Relaxed structures from a DFT study of these cases:
- MoCl5 adsorbed on a full inhibitor layer of butylamine (bound by BuNH2 → C4H10N* + ½ H2; 5.6 per nm²) on bare TiN(100)
- the reaction MoCl5 → MoCl4* + Cl* at a full inhibitor layer of butylamine (bound by BuNH2 → C4H10N* + ½ H2; 5.6 per nm²) on bare TiN(100)
- the reaction [C4H10N]* + MoCl5 → Cl* + [C4H10N]MoCl4 at a full inhibitor layer of butylamine (bound by BuNH2 → C4H10N* + ½ H2; 5.6 per nm²) on bare TiN(100)
- MoCl5 adsorbed on a full inhibitor layer of butylamine (bound by BuNH2 → C4H10N* + ½ H2; 5.6 per nm²), less one molecule per cell, on bare TiN(100)
- the reaction [C4H10N]* + MoCl5 → Cl* + [C4H10N]MoCl4* at a full inhibitor layer of butylamine (bound by BuNH2 → C4H10N* + ½ H2; 5.6 per nm²), less one molecule per cell, on bare TiN(100)

They can include metastable forms and reference structures, such as a clean host or a free molecule. Learned potentials proposed many of the starting structures, and made any amorphous part.

A slab (C36H90N89Ti80), relaxed in r2SCAN+rVV10 with the first 80 atoms held:
295
Lattice="13.3585 0 0 0 13.3585 0 0 0 27.5" pbc="T T F"
N 0 0 6
N 6.679 0 6
Ti 4.676 0.668 6
Ti 11.355 0.668 6
N 2.672 1.336 6
N 9.351 1.336 6
Ti 0.668 2.004 6
Ti 7.347 2.004 6
N 5.343 2.672 6
N 12.023 2.672 6
Ti 3.34 3.34 6
Ti 10.019 3.34 6
N 1.336 4.008 6
N 8.015 4.008 6
Ti 6.011 4.676 6
Ti 12.691 4.676 6
N 4.008 5.343 6
N 10.687 5.343 6
Ti 2.004 6.011 6
Ti 8.683 6.011 6
N 0 6.679 6
N 6.679 6.679 6
Ti 4.676 7.347 6
Ti 11.355 7.347 6
N 2.672 8.015 6
N 9.351 8.015 6
Ti 0.668 8.683 6
Ti 7.347 8.683 6
N 5.343 9.351 6
N 12.023 9.351 6
Ti 3.34 10.019 6
Ti 10.019 10.019 6
N 1.336 10.687 6
N 8.015 10.687 6
Ti 6.011 11.355 6
Ti 12.691 11.355 6
N 4.008 12.023 6
N 10.687 12.023 6
Ti 2.004 12.691 6
Ti 8.683 12.691 6
Ti 0 0 8.112
Ti 6.679 0 8.112
N 4.676 0.668 8.112
N 11.355 0.668 8.112
Ti 2.672 1.336 8.112
Ti 9.351 1.336 8.112
N 0.668 2.004 8.112
N 7.347 2.004 8.112
Ti 5.343 2.672 8.112
Ti 12.023 2.672 8.112
N 3.34 3.34 8.112
N 10.019 3.34 8.112
Ti 1.336 4.008 8.112
Ti 8.015 4.008 8.112
N 6.011 4.676 8.112
N 12.691 4.676 8.112
Ti 4.008 5.343 8.112
Ti 10.687 5.343 8.112
N 2.004 6.011 8.112
N 8.683 6.011 8.112
Ti 0 6.679 8.112
Ti 6.679 6.679 8.112
N 4.676 7.347 8.112
N 11.355 7.347 8.112
Ti 2.672 8.015 8.112
Ti 9.351 8.015 8.112
N 0.668 8.683 8.112
N 7.347 8.683 8.112
Ti 5.343 9.351 8.112
Ti 12.023 9.351 8.112
N 3.34 10.019 8.112
N 10.019 10.019 8.112
Ti 1.336 10.687 8.112
Ti 8.015 10.687 8.112
N 6.011 11.355 8.112
N 12.691 11.355 8.112
Ti 4.008 12.023 8.112
Ti 10.687 12.023 8.112
N 2.004 12.691 8.112
N 8.683 12.691 8.112
N 13.357 0 10.233
Ti 4.677 0.665 10.232
Ti 11.356 0.687 10.227
N 9.348 1.337 10.239
Ti 0.659 2.007 10.229
Ti 7.341 1.993 10.236
N 5.342 2.671 10.236
Ti 3.338 3.335 10.234
Ti 10.01 3.343 10.232
N 1.335 4.008 10.236
Ti 6.014 4.673 10.229
Ti 12.689 4.68 10.232
N 10.685 5.344 10.239
Ti 2.009 6.009 10.228
Ti 8.684 6.017 10.228
N 6.678 6.68 10.235
Ti 4.673 7.336 10.232
Ti 11.347 7.349 10.233
N 2.673 8.015 10.229
Ti 0.658 8.647 10.216
Ti 7.339 8.689 10.241
N 12.024 9.35 10.234
Ti 3.38 10.006 10.223
Ti 10.015 10 10.235
N 1.336 10.688 10.247
N 8.017 10.687 10.244
Ti 6.019 11.37 10.235
Ti 12.65 11.367 10.224
N 4.008 12.022 10.234
Ti 2.015 12.73 10.223
Ti 8.705 12.682 10.241
N 2.671 1.343 10.252
N 12.019 2.68 10.251
N 8.012 4.005 10.252
N 4.008 5.339 10.252
N 13.355 6.673 10.255
N 9.347 8.014 10.252
N 5.351 9.352 10.259
N 10.683 12.023 10.255
N 6.686 13.356 10.255
Ti 13.353 0.012 12.216
Ti 9.348 1.336 12.22
Ti 5.337 2.665 12.218
Ti 1.332 4.006 12.22
Ti 10.684 5.345 12.223
Ti 6.674 6.679 12.217
Ti 2.67 8.004 12.21
Ti 12.023 9.342 12.218
Ti 1.34 10.692 12.222
Ti 8.029 10.682 12.233
Ti 4.004 12.032 12.223
N 4.667 0.673 12.302
N 11.353 0.689 12.316
N 0.666 2.007 12.309
N 7.339 1.986 12.346
N 3.334 3.34 12.345
N 10.006 3.345 12.338
N 6.013 4.671 12.325
N 12.689 4.677 12.343
N 2.001 6.009 12.313
N 8.682 6.016 12.304
N 4.671 7.335 12.33
N 11.354 7.347 12.341
N 0.68 8.696 12.324
N 7.342 8.681 12.345
N 3.331 10.016 12.336
N 10.015 9.994 12.326
N 12.702 11.349 12.355
N 6.02 11.367 12.354
N 1.994 12.685 12.353
N 8.714 12.686 12.351
Ti 2.665 1.329 12.581
Ti 12.023 2.683 12.592
Ti 8.016 4.023 12.577
Ti 4.008 5.347 12.59
Ti 0.002 6.693 12.575
Ti 9.351 8.011 12.618
Ti 5.332 9.369 12.583
Ti 10.721 12.022 12.571
Ti 6.684 13.353 12.592
N 2.709 1.287 14.513
N 12.097 2.673 14.508
N 7.981 4.099 14.497
N 4.021 5.337 14.518
N 0.098 6.817 14.502
N 9.298 7.875 14.54
N 5.25 9.371 14.516
N 10.894 11.933 14.494
N 6.653 13.35 14.522
H 2.112 10.032 14.611
H 1.956 7.727 14.698
H 1.084 11.47 14.827
H 4.353 2.481 14.916
H 0.423 3.822 14.908
H 7.076 3.875 14.899
H 8.502 7.332 14.871
H 4.396 8.974 14.902
H 12.995 9.466 14.923
H 11.684 11.406 14.855
H 2.035 0.692 14.987
H 11.43 2.065 14.973
H 3.328 4.74 14.962
H 5.578 6.618 15.021
H 6.155 12.586 14.97
H 9.787 4.902 15.145
H 12.683 6.473 15.062
H 8.088 1.363 15.178
H 6.991 10.284 15.2
C 1.166 7.301 15.339
H 11.002 8.794 15.277
C 1.45 10.556 15.311
H 9.396 13.138 15.27
C 3.729 1.732 15.43
C 13.085 3.155 15.441
C 7.107 0.968 15.484
H 6.451 1.856 15.501
C 8.964 4.284 15.534
C 4.957 5.842 15.494
C 9.943 12.227 15.539
C 10.23 8.095 15.617
C 6.193 9.627 15.577
H 9.171 11.44 15.614
H 4.408 0.908 15.701
H 0.343 2.328 15.83
H 9.435 3.326 15.825
H 5.655 5.055 15.822
C 0.297 9.677 15.773
H 1.666 6.475 15.863
H 10.763 7.16 15.884
H 6.707 8.703 15.893
H 2.083 10.87 16.146
H 12.292 0.161 16.172
H 11.958 4.8 16.244
C 0.731 8.342 16.374
H 2.566 3.226 16.452
H 7.982 5.923 16.522
H 3.777 7.355 16.485
H 13.054 10.232 16.502
H 5.151 11.253 16.538
C 12.495 3.922 16.621
H 10.96 1.148 16.739
C 3.181 2.357 16.709
C 4.294 6.422 16.742
H 9.151 9.626 16.668
C 8.37 4.93 16.78
C 5.536 10.258 16.803
C 7.191 0.417 16.899
C 9.579 8.642 16.885
C 10.601 12.408 16.903
H 7.753 12.837 16.881
C 11.541 0.245 16.966
H 13.262 7.913 16.95
H 11.739 3.296 17.11
H 7.494 4.342 17.085
H 0.962 4.929 17.144
H 3.514 5.726 17.079
H 1.551 8.508 17.086
H 4.654 9.658 17.066
H 6.178 0.157 17.235
H 2.502 1.639 17.191
H 4.941 3.483 17.211
H 8.735 7.996 17.157
H 11.152 11.492 17.154
H 6.081 7.315 17.535
H 8.862 1.578 17.578
C 0.183 4.341 17.644
C 4.271 2.76 17.693
H 10.187 5.651 17.667
H 7.354 10.912 17.749
H 9.826 12.516 17.671
H 7.311 2.346 17.837
H 11.425 9.303 17.771
C 7.829 1.382 17.888
H 4.888 1.885 17.926
C 5.271 6.663 17.883
H 0.686 3.448 18.031
C 9.33 5.033 17.953
C 6.451 10.354 18.016
C 10.535 8.738 18.068
H 9.737 4.039 18.174
H 5.745 5.714 18.155
C 12.215 0.408 18.319
H 12.876 1.278 18.338
H 10.888 7.734 18.33
H 6.792 9.349 18.289
H 12.496 6.064 18.442
H 12.815 12.886 18.566
H 3.106 4.233 18.783
C 12.963 5.143 18.8
H 4.128 8.223 18.865
C 3.721 3.352 18.984
H 8.241 6.588 19.005
H 5.441 12.019 18.968
H 11.474 0.535 19.114
C 4.608 7.273 19.11
H 9.591 10.415 19.067
C 8.675 5.604 19.203
C 5.775 11.008 19.212
C 7.806 0.87 19.321
H 12.197 4.571 19.33
C 9.903 9.391 19.29
H 8.297 13.254 19.401
H 3.091 2.628 19.507
H 0.376 5.422 19.523
H 3.837 6.608 19.508
H 4.897 10.437 19.525
H 7.866 4.955 19.55
H 9.017 8.841 19.615
H 6.78 0.745 19.675
H 4.521 3.652 19.664
H 5.33 7.461 19.908
H 8.314 1.556 20.002
H 9.391 5.713 20.02
H 10.599 9.429 20.13
H 6.449 11.079 20.068

A slab (C36Cl5H90MoN89Ti80, net moment 2 μB), relaxed in r2SCAN+rVV10 with the first 80 atoms held:
301
Lattice="13.3585 0 0 0 13.3585 0 0 0 30" pbc="T T F"
N 0 0 6
N 6.679 0 6
Ti 4.676 0.668 6
Ti 11.355 0.668 6
N 2.672 1.336 6
N 9.351 1.336 6
Ti 0.668 2.004 6
Ti 7.347 2.004 6
N 5.343 2.672 6
N 12.023 2.672 6
Ti 3.34 3.34 6
Ti 10.019 3.34 6
N 1.336 4.008 6
N 8.015 4.008 6
Ti 6.011 4.676 6
Ti 12.691 4.676 6
N 4.008 5.343 6
N 10.687 5.343 6
Ti 2.004 6.011 6
Ti 8.683 6.011 6
N 0 6.679 6
N 6.679 6.679 6
Ti 4.676 7.347 6
Ti 11.355 7.347 6
N 2.672 8.015 6
N 9.351 8.015 6
Ti 0.668 8.683 6
Ti 7.347 8.683 6
N 5.343 9.351 6
N 12.023 9.351 6
Ti 3.34 10.019 6
Ti 10.019 10.019 6
N 1.336 10.687 6
N 8.015 10.687 6
Ti 6.011 11.355 6
Ti 12.691 11.355 6
N 4.008 12.023 6
N 10.687 12.023 6
Ti 2.004 12.691 6
Ti 8.683 12.691 6
Ti 0 0 8.112
Ti 6.679 0 8.112
N 4.676 0.668 8.112
N 11.355 0.668 8.112
Ti 2.672 1.336 8.112
Ti 9.351 1.336 8.112
N 0.668 2.004 8.112
N 7.347 2.004 8.112
Ti 5.343 2.672 8.112
Ti 12.023 2.672 8.112
N 3.34 3.34 8.112
N 10.019 3.34 8.112
Ti 1.336 4.008 8.112
Ti 8.015 4.008 8.112
N 6.011 4.676 8.112
N 12.691 4.676 8.112
Ti 4.008 5.343 8.112
Ti 10.687 5.343 8.112
N 2.004 6.011 8.112
N 8.683 6.011 8.112
Ti 0 6.679 8.112
Ti 6.679 6.679 8.112
N 4.676 7.347 8.112
N 11.355 7.347 8.112
Ti 2.672 8.015 8.112
Ti 9.351 8.015 8.112
N 0.668 8.683 8.112
N 7.347 8.683 8.112
Ti 5.343 9.351 8.112
Ti 12.023 9.351 8.112
N 3.34 10.019 8.112
N 10.019 10.019 8.112
Ti 1.336 10.687 8.112
Ti 8.015 10.687 8.112
N 6.011 11.355 8.112
N 12.691 11.355 8.112
Ti 4.008 12.023 8.112
Ti 10.687 12.023 8.112
N 2.004 12.691 8.112
N 8.683 12.691 8.112
N 6.683 0.002 10.245
Ti 4.686 0.646 10.238
N 9.353 1.335 10.244
Ti 0.638 1.984 10.242
Ti 7.338 2 10.234
N 5.338 2.671 10.236
Ti 3.337 3.346 10.242
Ti 10.009 3.336 10.23
N 1.33 3.998 10.238
N 8.012 4.007 10.246
Ti 6.015 4.676 10.225
Ti 12.684 4.663 10.231
N 4.004 5.345 10.246
N 10.683 5.34 10.236
Ti 1.994 6.011 10.221
Ti 8.685 6.017 10.218
N 6.682 6.684 10.233
N 13.35 6.669 10.246
Ti 4.676 7.342 10.221
Ti 11.348 7.347 10.229
N 2.675 8.019 10.23
N 9.352 8.02 10.247
Ti 0.661 8.649 10.212
Ti 7.346 8.694 10.237
N 5.359 9.356 10.25
N 12.027 9.353 10.236
Ti 3.395 10.022 10.226
Ti 10.025 10.018 10.226
N 8.017 10.69 10.241
Ti 6.008 11.373 10.245
Ti 12.663 11.385 10.225
N 4.008 12.023 10.25
Ti 2.015 12.715 10.235
Ti 8.691 12.693 10.234
Ti 11.37 0.663 10.256
N 2.673 1.344 10.272
N 12.014 2.664 10.25
N 1.342 10.684 10.254
N 10.686 12.027 10.251
N 0.004 13.354 10.257
Ti 9.342 1.339 12.231
Ti 5.332 2.681 12.217
Ti 1.331 3.997 12.217
Ti 10.67 5.338 12.213
Ti 6.688 6.679 12.215
Ti 2.668 8.023 12.215
Ti 12.043 9.352 12.217
Ti 1.349 10.682 12.233
Ti 8.025 10.699 12.23
N 4.669 0.684 12.328
N 0.679 2.006 12.33
N 7.34 1.994 12.325
N 9.989 3.352 12.343
N 12.669 4.637 12.314
N 6.001 4.681 12.324
N 1.975 6.011 12.323
N 8.69 6.018 12.279
N 4.691 7.357 12.277
N 0.675 8.691 12.308
N 3.348 9.996 12.334
N 10.032 10.022 12.308
N 12.706 11.328 12.311
N 6.036 11.376 12.335
Ti 3.999 12.026 12.331
N 2.012 12.68 12.302
N 8.685 12.702 12.297
Ti 0.022 13.333 12.347
N 11.341 0.651 12.387
Ti 2.669 1.323 12.414
N 3.337 3.357 12.357
N 11.35 7.343 12.352
N 7.358 8.683 12.357
Ti 4 5.389 12.548
Ti 6.689 0.002 12.617
Ti 12.011 2.673 12.639
Ti 8.005 4.031 12.576
Ti 0.002 6.668 12.568
Ti 9.362 8.013 12.605
Ti 5.357 9.347 12.611
Ti 10.679 11.993 12.64
N 3.961 5.685 14.434
N 6.737 0.07 14.515
N 12.084 2.651 14.53
N 7.855 4.209 14.466
N 13.287 6.616 14.46
N 9.316 7.971 14.519
N 5.406 9.381 14.515
N 10.478 11.716 14.512
H 2.113 8.795 14.612
N 2.647 1.457 14.65
H 4.726 1.433 14.821
H 6.903 4.197 14.822
H 12.344 6.678 14.833
H 1.539 10.474 14.794
H 10.152 10.795 14.8
Cl 3.785 11.961 14.844
Cl 0.275 13.049 14.838
H 12.243 1.714 14.902
H 1.935 2.151 14.886
H 3.137 5.3 14.883
H 8.366 7.878 14.872
H 4.478 9.414 14.93
H 5.467 7.01 14.966
H 6.099 12.795 14.993
H 8.381 1.234 15.084
H 1.878 6.781 15.108
H 7.271 10.111 15.128
H 12.135 4.622 15.182
H 9.71 4.839 15.178
H 13 8.992 15.158
H 4.425 3.759 15.282
H 11.178 8.409 15.328
C 1.698 9.524 15.317
H 11.147 0.125 15.375
C 7.361 1 15.434
C 3.843 1.752 15.39
H 6.844 1.974 15.422
C 4.87 6.211 15.428
C 12.46 3.635 15.521
C 8.803 4.336 15.548
C 0.89 6.6 15.534
C 6.415 9.552 15.541
H 0.204 3.692 15.592
C 10.26 7.885 15.614
C 10.506 12.64 15.633
H 5.583 5.44 15.756
H 10.546 6.834 15.814
H 6.823 8.569 15.839
H 9.506 13.052 15.796
H 9.132 3.344 15.885
C 0.412 9.031 15.936
C 3.994 3.112 16.044
H 0.934 5.613 16.022
H 2.455 9.732 16.076
Mo 2.373 0.044 16.263
H 3.981 1.024 16.283
H 2.997 3.505 16.271
H 7.96 6.116 16.415
H 3.646 7.683 16.417
C 0.56 7.66 16.575
H 5.643 11.277 16.595
C 8.207 5.094 16.727
C 4.153 6.744 16.663
H 9.369 9.499 16.686
H 0.078 9.759 16.673
H 11.856 11.367 16.71
C 5.917 10.243 16.809
C 7.405 0.496 16.867
C 11.929 3.338 16.914
H 10.84 3.399 16.91
H 3.36 6.034 16.938
C 9.715 8.484 16.902
C 10.994 12.004 16.93
H 7.917 12.885 16.906
H 7.25 4.617 16.962
H 12.99 7.378 17.079
H 4.986 9.758 17.134
H 6.38 0.301 17.207
H 12.184 2.308 17.169
H 5.609 3.909 17.214
H 8.825 7.919 17.199
C 4.858 3.125 17.318
H 1.339 7.683 17.346
H 10.202 11.354 17.324
H 5.412 2.187 17.397
Cl 1.295 1.745 17.476
H 9.112 1.651 17.463
Cl 1.227 11.786 17.511
H 5.901 7.585 17.592
H 7.847 10.714 17.621
H 12.312 0.163 17.653
H 7.582 2.449 17.743
C 8.086 1.479 17.808
H 12.143 5.291 17.81
H 9.961 5.674 17.838
H 11.55 9.154 17.797
H 0.234 4.304 17.867
C 5.061 6.94 17.867
C 6.93 10.208 17.945
H 10.626 0.452 18.047
C 12.502 4.268 17.977
C 9.041 5.103 17.996
C 11.391 13.031 17.982
Cl 3.975 13.096 18.036
H 5.498 5.977 18.146
C 10.7 8.519 18.063
H 7.22 9.172 18.149
H 9.353 4.08 18.22
H 11.104 7.514 18.234
C 4.105 3.36 18.622
H 3.495 4.266 18.565
H 3.873 8.494 18.813
H 3.447 2.526 18.86
H 7.886 6.656 18.991
C 4.321 7.528 19.06
H 6.226 11.914 19.084
C 8.276 5.655 19.191
H 9.64 10.025 19.208
C 6.428 10.853 19.229
H 8.575 0.027 19.342
C 8.093 1.004 19.253
H 12.327 11.601 19.312
H 4.811 3.484 19.447
C 12.165 3.812 19.39
H 7.422 5.015 19.43
H 3.515 6.863 19.381
C 10.066 9.03 19.35
C 11.609 12.423 19.359
H 11.086 3.739 19.541
H 7.073 0.905 19.634
H 12.594 2.825 19.577
H 5.497 10.391 19.564
H 9.261 8.372 19.682
H 10.676 12.034 19.773
H 8.631 1.7 19.902
H 4.987 7.678 19.912
H 7.164 10.753 20.03
H 12.561 4.498 20.141
H 8.909 5.713 20.078
H 12.003 13.162 20.059
H 10.8 9.097 20.154

A slab (C32ClH80N88Ti80), relaxed in r2SCAN+rVV10 with the first 80 atoms held:
281
Lattice="13.3585 0 0 0 13.3585 0 0 0 30" pbc="T T F"
N 0 0 6
N 6.679 0 6
Ti 4.676 0.668 6
Ti 11.355 0.668 6
N 2.672 1.336 6
N 9.351 1.336 6
Ti 0.668 2.004 6
Ti 7.347 2.004 6
N 5.343 2.672 6
N 12.023 2.672 6
Ti 3.34 3.34 6
Ti 10.019 3.34 6
N 1.336 4.008 6
N 8.015 4.008 6
Ti 6.011 4.676 6
Ti 12.691 4.676 6
N 4.008 5.343 6
N 10.687 5.343 6
Ti 2.004 6.011 6
Ti 8.683 6.011 6
N 0 6.679 6
N 6.679 6.679 6
Ti 4.676 7.347 6
Ti 11.355 7.347 6
N 2.672 8.015 6
N 9.351 8.015 6
Ti 0.668 8.683 6
Ti 7.347 8.683 6
N 5.343 9.351 6
N 12.023 9.351 6
Ti 3.34 10.019 6
Ti 10.019 10.019 6
N 1.336 10.687 6
N 8.015 10.687 6
Ti 6.011 11.355 6
Ti 12.691 11.355 6
N 4.008 12.023 6
N 10.687 12.023 6
Ti 2.004 12.691 6
Ti 8.683 12.691 6
Ti 0 0 8.112
Ti 6.679 0 8.112
N 4.676 0.668 8.112
N 11.355 0.668 8.112
Ti 2.672 1.336 8.112
Ti 9.351 1.336 8.112
N 0.668 2.004 8.112
N 7.347 2.004 8.112
Ti 5.343 2.672 8.112
Ti 12.023 2.672 8.112
N 3.34 3.34 8.112
N 10.019 3.34 8.112
Ti 1.336 4.008 8.112
Ti 8.015 4.008 8.112
N 6.011 4.676 8.112
N 12.691 4.676 8.112
Ti 4.008 5.343 8.112
Ti 10.687 5.343 8.112
N 2.004 6.011 8.112
N 8.683 6.011 8.112
Ti 0 6.679 8.112
Ti 6.679 6.679 8.112
N 4.676 7.347 8.112
N 11.355 7.347 8.112
Ti 2.672 8.015 8.112
Ti 9.351 8.015 8.112
N 0.668 8.683 8.112
N 7.347 8.683 8.112
Ti 5.343 9.351 8.112
Ti 12.023 9.351 8.112
N 3.34 10.019 8.112
N 10.019 10.019 8.112
Ti 1.336 10.687 8.112
Ti 8.015 10.687 8.112
N 6.011 11.355 8.112
N 12.691 11.355 8.112
Ti 4.008 12.023 8.112
Ti 10.687 12.023 8.112
N 2.004 12.691 8.112
N 8.683 12.691 8.112
N 0.001 -0.001 10.235
Ti 4.71 0.632 10.219
Ti 11.35 0.668 10.23
N 2.673 1.343 10.248
N 9.349 1.335 10.239
Ti 0.623 2.017 10.216
Ti 7.348 2.005 10.23
N 5.343 2.667 10.236
Ti 10.021 3.336 10.234
Ti 3.35 3.373 10.224
N 1.336 4.005 10.232
N 8.018 4.006 10.249
Ti 6.021 4.674 10.228
Ti 12.696 4.691 10.228
N 10.686 5.345 10.236
Ti 2.001 6.009 10.236
Ti 8.685 6.015 10.223
N 6.681 6.68 10.237
Ti 4.671 7.329 10.232
Ti 11.348 7.354 10.238
N 2.675 8.019 10.238
Ti 0.661 8.652 10.226
Ti 7.336 8.688 10.238
N 12.025 9.351 10.241
Ti 3.392 10.024 10.233
Ti 10.02 10.009 10.231
N 8.01 10.685 10.243
Ti 5.991 11.364 10.247
Ti 12.65 11.37 10.227
Ti 2.021 12.681 10.219
Ti 8.686 12.685 10.235
N 6.689 13.355 10.246
N 12.013 2.676 10.253
N 4.01 5.343 10.254
N 13.357 6.68 10.254
N 9.347 8.017 10.252
N 5.351 9.347 10.254
N 1.336 10.678 10.253
N 4.006 12.022 10.262
N 10.678 12.023 10.252
Ti 13.35 0.006 12.221
Ti 2.667 1.32 12.224
Ti 9.351 1.336 12.225
Ti 5.342 2.664 12.218
Ti 1.333 4.004 12.219
Ti 10.684 5.341 12.219
Ti 6.682 6.674 12.219
Ti 2.675 8.004 12.223
Ti 12.025 9.354 12.232
Ti 1.342 10.698 12.233
Ti 8.014 10.684 12.228
N 4.678 0.685 12.309
N 11.355 0.676 12.326
N 0.679 2.002 12.333
N 7.351 1.998 12.303
N 3.331 3.321 12.343
N 6.017 4.67 12.347
N 12.691 4.679 12.292
N 2.001 6.008 12.344
N 8.688 6.011 12.281
N 4.677 7.33 12.31
N 0.678 8.693 12.337
N 10.018 10.019 12.315
N 6.021 11.366 12.32
N 1.974 12.699 12.31
N 8.688 12.686 12.327
N 10.016 3.339 12.362
N 11.351 7.346 12.368
N 7.336 8.677 12.371
N 3.337 10.006 12.355
N 12.695 11.355 12.368
Ti 3.998 12.046 12.388
Ti 12.032 2.677 12.585
Ti 8.015 4.02 12.57
Ti 4.015 5.335 12.597
Ti 0 6.687 12.6
Ti 9.352 8.011 12.597
Ti 5.333 9.344 12.617
Ti 10.691 12.013 12.595
Ti 6.691 13.356 12.6
N 6.786 0.073 14.498
N 12.219 2.793 14.501
N 8.023 4.106 14.488
N 4.022 5.313 14.514
N 0.016 6.659 14.521
N 9.26 7.953 14.511
N 5.283 9.43 14.521
N 10.659 12.064 14.514
H 0.682 3.804 14.563
H 2.033 9.372 14.752
H 4.443 9.928 14.813
Cl 3.726 12.365 14.797
H 8.707 0.768 14.899
H 3.161 4.968 14.929
H 8.317 7.832 14.869
H 7.125 4.111 14.958
H 9.976 4.622 15.019
H 12.5 6.429 14.986
H 1.997 7.106 14.954
H 9.763 11.917 14.973
H 12.647 12.402 15.018
H 5.935 13.128 14.974
H 11.448 2.561 15.118
H 5.858 6.085 15.112
H 0.998 1.319 15.183
C 0.016 3.237 15.241
H 11.148 8.363 15.268
H 7.188 9.908 15.287
H 1.346 10.895 15.329
C 7.71 0.743 15.376
C 9.109 4.082 15.434
C 11.644 12.569 15.444
H 7.427 1.799 15.52
C 5 5.55 15.545
C 1.092 6.771 15.475
H 12.989 9.135 15.546
H 11.556 0.304 15.566
H 2.827 2.858 15.601
H 9.466 3.048 15.602
C 10.216 7.884 15.588
C 6.249 9.42 15.601
C 1.636 9.885 15.633
H 10.479 6.834 15.825
C 0.829 2.129 15.905
H 5.4 4.593 15.935
H 1.352 5.782 15.892
H 6.523 8.382 15.854
H 13.093 3.979 16.007
C 0.471 9.134 16.249
H 2.466 10.003 16.335
C 2.164 2.63 16.447
H 4.18 7.345 16.395
H 8.437 5.721 16.65
C 0.783 7.698 16.649
H 9.498 9.602 16.644
H 5.48 11.149 16.599
H 8.179 12.403 16.613
C 7.837 0.079 16.742
H 0.235 1.695 16.717
C 4.452 6.337 16.731
H 11.704 10.829 16.688
C 8.74 4.675 16.784
C 11.572 11.907 16.814
H 3.013 0.683 16.864
C 9.699 8.545 16.858
C 5.721 10.112 16.853
H 2.004 3.579 16.977
H 3.524 5.854 17.065
H 8.729 8.095 17.112
H 4.769 9.641 17.134
H 0.135 9.681 17.134
H 6.838 0.013 17.192
H 9.773 0.876 17.235
H 7.856 4.147 17.167
H 13.289 7.281 17.2
H 10.564 12.049 17.224
H 1.636 7.684 17.339
C 2.844 1.633 17.375
H 0.246 12.354 17.356
H 10.721 5.169 17.458
H 6.339 6.919 17.587
C 8.771 0.83 17.681
H 3.812 2.004 17.72
H 8.432 1.869 17.767
C 9.862 4.583 17.808
H 11.584 8.905 17.823
H 7.63 10.522 17.75
C 12.603 12.458 17.791
H 12.437 0.176 17.913
H 10.211 3.546 17.873
C 5.423 6.406 17.902
C 6.672 10.077 18.039
C 10.629 8.426 18.056
H 5.727 5.39 18.179
H 10.856 7.37 18.24
H 2.226 1.441 18.256
H 6.892 9.038 18.309
H 4.496 8.116 18.86
H 5.911 11.857 19.012
H 9.15 12.514 19.009
C 8.847 0.204 19.067
H 9.033 6.085 19.134
C 4.826 7.107 19.115
H 9.81 10.107 19.15
H 12.724 10.708 19.074
C 9.426 5.066 19.185
C 12.558 11.785 19.156
C 10.037 9.05 19.312
C 6.117 10.811 19.252
H 3.957 6.561 19.489
H 7.873 0.232 19.56
H 8.632 4.428 19.583
H 9.104 8.556 19.595
H 5.18 10.361 19.589
H 11.586 11.93 19.632
H 9.563 0.724 19.707
H 13.322 12.189 19.824
H 10.25 5.06 19.9
H 5.547 7.189 19.931
H 6.819 10.791 20.089
H 10.723 8.984 20.159

A molecule (C4Cl4H10MoN, net moment 1 μB), relaxed in r2SCAN+rVV10:
20
C4Cl4H10MoN
C 0.353 2.209 2.258
C 0.862 0.897 1.678
C 0.262 0.603 0.308
C 0.767 -0.719 -0.26
N 0.193 -1.002 -1.572
H -0.733 2.192 2.368
H 0.785 2.404 3.24
H 0.608 3.05 1.609
H 1.954 0.924 1.601
H 0.621 0.073 2.358
H 0.499 1.415 -0.388
H -0.829 0.554 0.38
H 1.855 -0.689 -0.379
H 0.522 -1.534 0.419
H 0.726 -0.592 -2.335
Mo -1.403 -1.819 -2.144
Cl -0.772 -1.252 -4.313
Cl -3.149 -0.38 -2.269
Cl -1.149 -4.019 -2.61
Cl -1.972 -2.316 0.051
